Relaxed surfaces of In2BiTe (P-3m1)

Miller indices refer to the conventional cell with roughly a = 4.5 Å, c = 16.3 Å. A slab's termination, or an adsorbate's site, needn't be the most stable one. Unless it was free, the lattice is the bulk crystal's, which may come from another functional.

A (0001) slab (2 Bi, 4 In and 2 Te atoms), relaxed in r2SCAN+rVV10:
8
Lattice="4.5716 0 0 -2.2858 3.9591 0 0 0 27.6278" pbc="T T F"
Te 0 2.639 7.224
In 2.286 1.32 8.443
Bi 2.286 1.32 11.297
In 0 0 12.416
In 0 0 15.212
Bi 0 2.639 16.331
In 0 2.639 19.185
Te 2.286 1.32 20.404
